Relaxed structures from a DFT study of CoCp2 adsorbed on fluorinated wurtzite ZnO(10-10), with 11.9 F per nm²

They can include metastable forms and reference structures, such as a clean host or a free molecule. Learned potentials proposed many of the starting structures, and made any amorphous part.

A slab (C10CoF32H10O48Zn64, net moment 1 μB), relaxed in r2SCAN+rVV10 with the first 72 atoms held:
165
Lattice="12.9027 0 0 0 10.3924 0 0 0 34" pbc="T T F"
F 0.228 5.084 5
F 6.679 5.086 5.002
F 0.231 10.291 5
F 6.679 10.28 5.001
F 3.348 4.795 5.56
F 9.8 4.792 5.567
F 3.35 9.99 5.565
F 9.803 9.985 5.575
Zn 5.143 0.086 6.165
Zn 11.598 0.092 6.163
Zn 5.142 5.278 6.165
Zn 11.596 5.282 6.166
Zn 1.609 5.006 6.352
Zn 8.059 5.004 6.354
Zn 1.609 10.204 6.354
Zn 8.057 10.197 6.355
O 4.894 1.881 6.752
O 11.345 1.885 6.753
O 4.891 7.072 6.755
O 11.343 7.074 6.755
F 1.657 1.815 6.924
F 8.106 1.809 6.923
F 1.655 7.01 6.924
F 8.105 7.008 6.924
Zn 6.365 2.623 7.646
Zn 12.816 2.628 7.646
O 0.067 4.546 7.565
O 6.515 4.541 7.564
Zn 6.362 7.818 7.645
Zn 12.815 7.821 7.645
O 0.065 9.74 7.562
O 6.511 9.736 7.564
Zn 3.394 2.386 7.68
Zn 9.843 2.387 7.68
Zn 3.392 7.582 7.68
Zn 9.842 7.583 7.68
F 2.96 4.326 7.984
F 9.396 4.321 7.989
F 2.952 9.521 7.987
F 9.393 9.515 7.994
Zn 0.012 5.168 9.414
Zn 6.463 5.165 9.413
Zn 0.011 10.362 9.412
Zn 6.462 10.361 9.413
O 0.015 1.943 9.505
O 6.466 1.941 9.506
O 0.015 7.141 9.506
O 6.466 7.138 9.506
O 3.229 1.921 9.574
O 9.68 1.92 9.573
O 3.228 7.118 9.574
O 9.68 7.115 9.574
Zn 3.212 5.186 9.766
Zn 9.664 5.185 9.766
Zn 3.213 10.382 9.767
Zn 9.664 10.382 9.767
Zn 1.595 2.583 10.441
Zn 4.875 2.57 10.447
Zn 8.046 2.583 10.441
Zn 11.327 2.569 10.447
Zn 1.595 7.781 10.441
Zn 4.876 7.765 10.447
Zn 8.047 7.78 10.441
Zn 11.326 7.766 10.447
O 1.552 4.545 10.519
O 4.884 4.542 10.481
O 8.002 4.544 10.52
O 11.336 4.541 10.481
O 1.551 9.742 10.519
O 4.884 9.737 10.481
O 8.002 9.741 10.52
O 11.336 9.738 10.481
O 1.554 1.974 12.332
O 8.007 1.966 12.325
Zn 4.911 5.188 12.327
Zn 11.346 5.18 12.336
O 1.554 7.169 12.33
O 8.006 7.161 12.324
Zn 4.91 10.383 12.329
Zn 11.347 10.376 12.337
Zn 1.56 0.009 12.36
Zn 8.025 0 12.367
O 4.893 1.965 12.358
O 11.339 1.959 12.357
Zn 1.563 5.204 12.36
Zn 8.024 5.196 12.366
O 4.894 7.162 12.358
O 11.341 7.156 12.358
Zn 3.219 2.621 13.042
Zn 3.218 7.822 13.037
Zn 9.667 2.609 13.062
Zn 9.667 7.806 13.059
O 3.237 4.564 13.222
O 9.684 4.55 13.242
O 9.684 9.747 13.242
O 3.232 9.764 13.221
Zn 0.005 2.6 13.4
Zn 6.471 2.594 13.399
O 0.007 4.572 13.352
O 6.458 4.567 13.356
Zn 0.008 7.796 13.402
Zn 6.472 7.795 13.398
O 0.006 9.767 13.352
O 6.459 9.767 13.356
F 3.039 1.831 14.909
F 9.417 1.783 14.888
F 3.027 7.029 14.898
F 9.419 6.984 14.886
Zn 3.426 5.04 15.072
Zn 9.858 5.017 15.115
Zn 3.417 10.223 15.08
Zn 9.858 10.207 15.117
Zn 6.368 0.068 15.183
Zn 12.804 0.067 15.18
Zn 6.37 5.27 15.176
Zn 12.806 5.277 15.174
O 0.059 1.997 15.279
O 6.509 2.001 15.284
O 0.072 7.203 15.284
O 6.511 7.199 15.28
F 1.689 4.5 15.921
F 8.112 4.488 15.943
F 1.684 9.699 15.935
F 8.113 9.673 15.943
O 4.876 4.593 16.137
O 11.341 4.573 16.125
O 4.871 9.794 16.133
O 11.337 9.756 16.128
Zn 1.618 2.468 16.405
Zn 1.635 7.696 16.415
Zn 8.061 2.481 16.465
Zn 8.069 7.668 16.465
Zn 5.117 2.73 16.551
Zn 11.592 2.749 16.627
Zn 11.602 7.935 16.634
Zn 5.135 7.96 16.565
F 9.792 2.323 17.318
F 9.802 7.5 17.319
F 3.329 2.388 17.358
F 3.354 7.483 17.352
F 0.263 2.603 17.828
F 6.635 2.614 17.832
F 0.276 7.754 17.844
F 6.645 7.751 17.833
H 2.053 4.896 18.053
H 5.059 5.32 18.113
C 1.959 4.87 19.127
C 5.113 5.382 19.195
H 2.37 2.731 19.583
H 1.574 7.005 19.628
H 4.676 7.525 19.62
H 5.47 3.254 19.744
C 2.131 3.718 19.946
C 1.721 5.991 19.971
C 4.898 6.54 19.996
C 5.309 4.272 20.066
Co 3.505 5.132 20.405
C 2.004 4.128 21.305
C 1.752 5.533 21.321
C 5.21 4.742 21.409
C 4.959 6.147 21.366
H 2.122 3.495 22.171
H 1.643 6.149 22.2
H 4.799 6.79 22.218
H 5.275 4.137 22.3

A slab (C10CoF32H10O48Zn64, net moment 1 μB), relaxed in r2SCAN+rVV10 with the first 72 atoms held:
165
Lattice="12.9027 0 0 0 10.3924 0 0 0 34" pbc="T T F"
F 0.228 5.084 5
F 6.679 5.086 5.002
F 0.231 10.291 5
F 6.679 10.28 5.001
F 3.348 4.795 5.56
F 9.8 4.792 5.567
F 3.35 9.99 5.565
F 9.803 9.985 5.575
Zn 5.143 0.086 6.165
Zn 11.598 0.092 6.163
Zn 5.142 5.278 6.165
Zn 11.596 5.282 6.166
Zn 1.609 5.006 6.352
Zn 8.059 5.004 6.354
Zn 1.609 10.204 6.354
Zn 8.057 10.197 6.355
O 4.894 1.881 6.752
O 11.345 1.885 6.753
O 4.891 7.072 6.755
O 11.343 7.074 6.755
F 1.657 1.815 6.924
F 8.106 1.809 6.923
F 1.655 7.01 6.924
F 8.105 7.008 6.924
Zn 6.365 2.623 7.646
Zn 12.816 2.628 7.646
O 0.067 4.546 7.565
O 6.515 4.541 7.564
Zn 6.362 7.818 7.645
Zn 12.815 7.821 7.645
O 0.065 9.74 7.562
O 6.511 9.736 7.564
Zn 3.394 2.386 7.68
Zn 9.843 2.387 7.68
Zn 3.392 7.582 7.68
Zn 9.842 7.583 7.68
F 2.96 4.326 7.984
F 9.396 4.321 7.989
F 2.952 9.521 7.987
F 9.393 9.515 7.994
Zn 0.012 5.168 9.414
Zn 6.463 5.165 9.413
Zn 0.011 10.362 9.412
Zn 6.462 10.361 9.413
O 0.015 1.943 9.505
O 6.466 1.941 9.506
O 0.015 7.141 9.506
O 6.466 7.138 9.506
O 3.229 1.921 9.574
O 9.68 1.92 9.573
O 3.228 7.118 9.574
O 9.68 7.115 9.574
Zn 3.212 5.186 9.766
Zn 9.664 5.185 9.766
Zn 3.213 10.382 9.767
Zn 9.664 10.382 9.767
Zn 1.595 2.583 10.441
Zn 4.875 2.57 10.447
Zn 8.046 2.583 10.441
Zn 11.327 2.569 10.447
Zn 1.595 7.781 10.441
Zn 4.876 7.765 10.447
Zn 8.047 7.78 10.441
Zn 11.326 7.766 10.447
O 1.552 4.545 10.519
O 4.884 4.542 10.481
O 8.002 4.544 10.52
O 11.336 4.541 10.481
O 1.551 9.742 10.519
O 4.884 9.737 10.481
O 8.002 9.741 10.52
O 11.336 9.738 10.481
O 1.554 1.974 12.332
O 8.008 1.966 12.325
Zn 4.914 5.19 12.325
Zn 11.347 5.179 12.336
O 1.555 7.168 12.331
O 8.008 7.161 12.324
Zn 4.91 10.382 12.329
Zn 11.348 10.377 12.336
Zn 1.561 0.008 12.36
Zn 8.026 0.001 12.366
O 4.895 1.964 12.357
O 11.34 1.96 12.358
Zn 1.564 5.203 12.36
Zn 8.026 5.196 12.367
O 4.896 7.163 12.358
O 11.342 7.155 12.358
Zn 3.219 2.62 13.039
Zn 3.219 7.82 13.038
Zn 9.668 2.609 13.065
Zn 9.668 7.808 13.057
O 3.24 4.563 13.219
O 9.684 4.551 13.244
O 9.685 9.748 13.241
O 3.233 9.762 13.221
Zn 0.006 2.599 13.404
Zn 6.473 2.594 13.397
O 0.008 4.57 13.351
O 6.459 4.567 13.357
Zn 0.009 7.797 13.403
Zn 6.474 7.797 13.398
O 0.007 9.768 13.354
O 6.461 9.769 13.357
F 3.037 1.831 14.905
F 9.416 1.782 14.891
F 3.035 7.027 14.899
F 9.419 6.986 14.884
Zn 3.439 5.036 15.068
Zn 9.862 5.021 15.116
Zn 3.418 10.226 15.079
Zn 9.861 10.206 15.117
Zn 6.371 0.069 15.185
Zn 12.804 0.066 15.184
Zn 6.373 5.269 15.176
Zn 12.812 5.276 15.174
O 0.058 1.996 15.284
O 6.513 2.003 15.284
O 0.077 7.202 15.284
O 6.514 7.199 15.279
F 1.696 4.495 15.905
F 8.115 4.491 15.947
F 1.685 9.7 15.934
F 8.116 9.674 15.943
O 4.88 4.598 16.148
O 11.344 4.579 16.125
O 11.338 9.749 16.128
O 4.873 9.793 16.13
Zn 1.623 2.469 16.404
Zn 1.64 7.697 16.414
Zn 8.068 2.483 16.463
Zn 5.123 2.73 16.549
Zn 8.074 7.668 16.462
Zn 11.601 2.758 16.637
Zn 11.607 7.93 16.639
Zn 5.133 7.957 16.559
F 9.799 2.329 17.32
F 3.339 2.374 17.349
F 9.806 7.492 17.319
F 3.358 7.483 17.354
F 0.279 2.627 17.833
F 6.641 2.613 17.833
F 0.284 7.758 17.843
F 6.649 7.758 17.829
H 2.323 4.931 17.988
H 5.307 5.304 18.169
C 2.171 4.914 19.055
C 5.327 5.354 19.251
H 2.486 2.766 19.536
H 1.837 7.064 19.535
H 4.933 7.505 19.672
H 5.612 3.216 19.794
C 2.268 3.762 19.886
C 1.931 6.047 19.883
C 5.461 4.234 20.121
C 5.11 6.512 20.051
Co 3.666 5.137 20.396
C 2.096 4.184 21.236
C 1.888 5.596 21.235
C 5.108 6.109 21.418
C 5.322 4.699 21.462
H 2.153 3.553 22.11
H 1.76 6.22 22.106
H 4.931 6.751 22.268
H 5.338 4.087 22.351

A slab (C10CoF32H10O48Zn64, net moment 1 μB), relaxed in r2SCAN+rVV10 with the first 72 atoms held:
165
Lattice="12.9027 0 0 0 10.3924 0 0 0 34" pbc="T T F"
F 0.228 5.084 5
F 6.679 5.086 5.002
F 0.231 10.291 5
F 6.679 10.28 5.001
F 3.348 4.795 5.56
F 9.8 4.792 5.567
F 3.35 9.99 5.565
F 9.803 9.985 5.575
Zn 5.143 0.086 6.165
Zn 11.598 0.092 6.163
Zn 5.142 5.278 6.165
Zn 11.596 5.282 6.166
Zn 1.609 5.006 6.352
Zn 8.059 5.004 6.354
Zn 1.609 10.204 6.354
Zn 8.057 10.197 6.355
O 4.894 1.881 6.752
O 11.345 1.885 6.753
O 4.891 7.072 6.755
O 11.343 7.074 6.755
F 1.657 1.815 6.924
F 8.106 1.809 6.923
F 1.655 7.01 6.924
F 8.105 7.008 6.924
Zn 6.365 2.623 7.646
Zn 12.816 2.628 7.646
O 0.067 4.546 7.565
O 6.515 4.541 7.564
Zn 6.362 7.818 7.645
Zn 12.815 7.821 7.645
O 0.065 9.74 7.562
O 6.511 9.736 7.564
Zn 3.394 2.386 7.68
Zn 9.843 2.387 7.68
Zn 3.392 7.582 7.68
Zn 9.842 7.583 7.68
F 2.96 4.326 7.984
F 9.396 4.321 7.989
F 2.952 9.521 7.987
F 9.393 9.515 7.994
Zn 0.012 5.168 9.414
Zn 6.463 5.165 9.413
Zn 0.011 10.362 9.412
Zn 6.462 10.361 9.413
O 0.015 1.943 9.505
O 6.466 1.941 9.506
O 0.015 7.141 9.506
O 6.466 7.138 9.506
O 3.229 1.921 9.574
O 9.68 1.92 9.573
O 3.228 7.118 9.574
O 9.68 7.115 9.574
Zn 3.212 5.186 9.766
Zn 9.664 5.185 9.766
Zn 3.213 10.382 9.767
Zn 9.664 10.382 9.767
Zn 1.595 2.583 10.441
Zn 4.875 2.57 10.447
Zn 8.046 2.583 10.441
Zn 11.327 2.569 10.447
Zn 1.595 7.781 10.441
Zn 4.876 7.765 10.447
Zn 8.047 7.78 10.441
Zn 11.326 7.766 10.447
O 1.552 4.545 10.519
O 4.884 4.542 10.481
O 8.002 4.544 10.52
O 11.336 4.541 10.481
O 1.551 9.742 10.519
O 4.884 9.737 10.481
O 8.002 9.741 10.52
O 11.336 9.738 10.481
O 1.559 1.968 12.325
O 8.005 1.968 12.331
Zn 4.915 5.182 12.335
Zn 11.346 5.185 12.33
O 1.562 7.165 12.325
O 8.006 7.167 12.333
Zn 4.917 10.379 12.333
Zn 11.344 10.381 12.33
Zn 1.573 0.004 12.359
Zn 8.018 0.002 12.369
O 4.903 1.962 12.36
O 11.336 1.962 12.354
Zn 1.574 5.2 12.361
Zn 8.015 5.201 12.366
O 4.903 7.158 12.361
O 11.335 7.159 12.354
Zn 3.226 2.615 13.04
Zn 3.227 7.807 13.045
Zn 9.663 2.618 13.055
Zn 9.664 7.814 13.061
O 3.237 4.556 13.227
O 9.683 4.561 13.236
O 3.238 9.749 13.221
O 9.686 9.756 13.245
O 0.007 4.569 13.339
O 0.006 9.765 13.339
Zn 0.011 2.6 13.378
Zn 6.472 2.599 13.423
O 6.462 4.574 13.37
Zn 0.012 7.795 13.374
Zn 6.47 7.792 13.424
O 6.462 9.766 13.369
F 2.982 1.798 14.878
F 9.475 1.819 14.904
F 2.999 6.991 14.89
F 9.485 7.018 14.914
Zn 3.432 5.009 15.091
Zn 9.855 5.026 15.103
Zn 3.433 10.216 15.078
Zn 9.865 10.23 15.111
Zn 6.37 0.075 15.201
Zn 12.813 0.078 15.152
Zn 6.372 5.271 15.206
Zn 12.81 5.255 15.161
O 0.056 2.007 15.263
O 6.534 2.001 15.3
O 0.056 7.188 15.255
O 6.527 7.201 15.307
F 1.674 4.501 15.926
F 8.134 4.477 15.949
F 1.672 9.686 15.908
F 8.136 9.693 15.95
O 4.885 4.564 16.133
O 11.333 4.591 16.13
O 4.876 9.783 16.139
O 11.351 9.775 16.131
Zn 1.626 2.499 16.389
Zn 1.621 7.654 16.389
Zn 8.088 2.472 16.485
Zn 8.074 7.689 16.488
Zn 11.571 7.906 16.531
Zn 5.157 2.744 16.638
Zn 11.586 2.754 16.565
Zn 5.146 7.959 16.64
F 3.327 2.314 17.323
F 9.837 2.276 17.345
F 3.315 7.568 17.338
F 9.818 7.55 17.35
F 0.243 2.55 17.818
F 0.232 7.804 17.8
F 6.693 2.567 17.856
F 6.679 7.799 17.859
H 1.939 10.202 18
H 11.695 10.331 18.161
C 2.05 10.242 19.073
C 11.723 10.342 19.246
H 2.064 2.036 19.487
H 1.992 8.087 19.621
H 11.855 2.118 19.73
H 11.768 8.169 19.734
C 2.118 1.029 19.867
C 2.079 9.114 19.939
C 11.789 1.101 20.081
C 11.744 9.189 20.084
Co 0.503 10.309 20.387
C 2.19 0.63 21.233
C 2.167 9.595 21.278
C 11.852 0.662 21.436
C 11.823 9.627 21.438
H 2.211 1.29 22.086
H 2.17 8.989 22.171
H 11.948 1.296 22.304
H 11.895 8.993 22.308

A slab (C10CoF32H10O48Zn64, net moment 1 μB), relaxed in r2SCAN+rVV10 with the first 72 atoms held:
165
Lattice="12.9027 0 0 0 10.3924 0 0 0 34" pbc="T T F"
F 0.228 5.084 5
F 6.679 5.086 5.002
F 0.231 10.291 5
F 6.679 10.28 5.001
F 3.348 4.795 5.56
F 9.8 4.792 5.567
F 3.35 9.99 5.565
F 9.803 9.985 5.575
Zn 5.143 0.086 6.165
Zn 11.598 0.092 6.163
Zn 5.142 5.278 6.165
Zn 11.596 5.282 6.166
Zn 1.609 5.006 6.352
Zn 8.059 5.004 6.354
Zn 1.609 10.204 6.354
Zn 8.057 10.197 6.355
O 4.894 1.881 6.752
O 11.345 1.885 6.753
O 4.891 7.072 6.755
O 11.343 7.074 6.755
F 1.657 1.815 6.924
F 8.106 1.809 6.923
F 1.655 7.01 6.924
F 8.105 7.008 6.924
Zn 6.365 2.623 7.646
Zn 12.816 2.628 7.646
O 0.067 4.546 7.565
O 6.515 4.541 7.564
Zn 6.362 7.818 7.645
Zn 12.815 7.821 7.645
O 0.065 9.74 7.562
O 6.511 9.736 7.564
Zn 3.394 2.386 7.68
Zn 9.843 2.387 7.68
Zn 3.392 7.582 7.68
Zn 9.842 7.583 7.68
F 2.96 4.326 7.984
F 9.396 4.321 7.989
F 2.952 9.521 7.987
F 9.393 9.515 7.994
Zn 0.012 5.168 9.414
Zn 6.463 5.165 9.413
Zn 0.011 10.362 9.412
Zn 6.462 10.361 9.413
O 0.015 1.943 9.505
O 6.466 1.941 9.506
O 0.015 7.141 9.506
O 6.466 7.138 9.506
O 3.229 1.921 9.574
O 9.68 1.92 9.573
O 3.228 7.118 9.574
O 9.68 7.115 9.574
Zn 3.212 5.186 9.766
Zn 9.664 5.185 9.766
Zn 3.213 10.382 9.767
Zn 9.664 10.382 9.767
Zn 1.595 2.583 10.441
Zn 4.875 2.57 10.447
Zn 8.046 2.583 10.441
Zn 11.327 2.569 10.447
Zn 1.595 7.781 10.441
Zn 4.876 7.765 10.447
Zn 8.047 7.78 10.441
Zn 11.326 7.766 10.447
O 1.552 4.545 10.519
O 4.884 4.542 10.481
O 8.002 4.544 10.52
O 11.336 4.541 10.481
O 1.551 9.742 10.519
O 4.884 9.737 10.481
O 8.002 9.741 10.52
O 11.336 9.738 10.481
O 1.555 1.967 12.325
O 8.005 1.973 12.333
Zn 4.894 5.18 12.336
Zn 11.362 5.188 12.326
O 1.555 7.162 12.324
O 8.005 7.168 12.331
Zn 4.895 10.377 12.336
Zn 11.361 10.383 12.33
Zn 1.573 0.001 12.366
Zn 8.011 0.008 12.36
O 4.887 1.96 12.358
O 11.345 1.965 12.358
Zn 1.574 5.196 12.366
Zn 8.012 5.203 12.36
O 4.889 7.156 12.359
O 11.345 7.162 12.357
Zn 9.669 2.619 13.041
Zn 9.669 7.82 13.037
Zn 3.215 2.609 13.065
Zn 3.216 7.808 13.059
O 3.232 4.551 13.244
O 9.687 4.563 13.218
O 3.232 9.749 13.242
O 9.683 9.762 13.222
Zn 0.02 2.595 13.399
Zn 6.456 2.599 13.402
O 0.007 4.568 13.355
O 6.457 4.571 13.352
Zn 0.021 7.796 13.398
Zn 6.459 7.797 13.402
O 0.008 9.768 13.357
O 6.457 9.768 13.354
F 2.964 1.785 14.892
F 9.491 1.832 14.91
F 2.967 6.987 14.886
F 9.478 7.028 14.897
Zn 3.406 5.021 15.116
Zn 9.876 5.039 15.068
Zn 3.405 10.21 15.117
Zn 9.867 10.224 15.079
Zn 6.35 0.067 15.183
Zn 12.821 0.07 15.184
Zn 6.354 5.277 15.173
Zn 12.82 5.27 15.175
O 0.058 2.002 15.286
O 6.507 1.997 15.283
O 0.06 7.199 15.28
O 6.523 7.203 15.285
F 1.66 4.492 15.946
F 8.138 4.499 15.916
F 1.662 9.672 15.944
F 8.133 9.701 15.935
O 4.888 4.577 16.126
O 11.325 4.59 16.132
O 4.883 9.753 16.128
O 11.323 9.796 16.132
Zn 8.068 2.469 16.406
Zn 8.086 7.698 16.414
Zn 1.607 2.486 16.47
Zn 11.564 2.726 16.549
Zn 1.618 7.667 16.466
Zn 5.14 2.755 16.632
Zn 5.149 7.933 16.635
Zn 11.586 7.962 16.56
F 3.339 2.329 17.322
F 3.351 7.495 17.321
F 9.805 7.488 17.348
F 9.777 2.388 17.359
F 0.176 2.619 17.835
F 6.716 2.617 17.832
F 0.193 7.752 17.832
F 6.728 7.759 17.843
H 8.519 4.942 18.039
H 11.535 5.311 18.108
C 8.422 4.919 19.113
C 11.587 5.384 19.189
H 8.802 2.775 19.567
H 8.065 7.058 19.614
H 11.162 7.535 19.588
H 11.93 3.261 19.763
C 8.578 3.765 19.932
C 8.198 6.043 19.956
C 11.377 6.552 19.976
C 11.77 4.283 20.074
Co 9.97 5.161 20.394
C 8.454 4.176 21.291
C 8.22 5.584 21.306
C 11.668 4.769 21.411
C 11.428 6.175 21.35
H 8.561 3.541 22.157
H 8.117 6.201 22.186
H 11.269 6.828 22.194
H 11.725 4.173 22.309
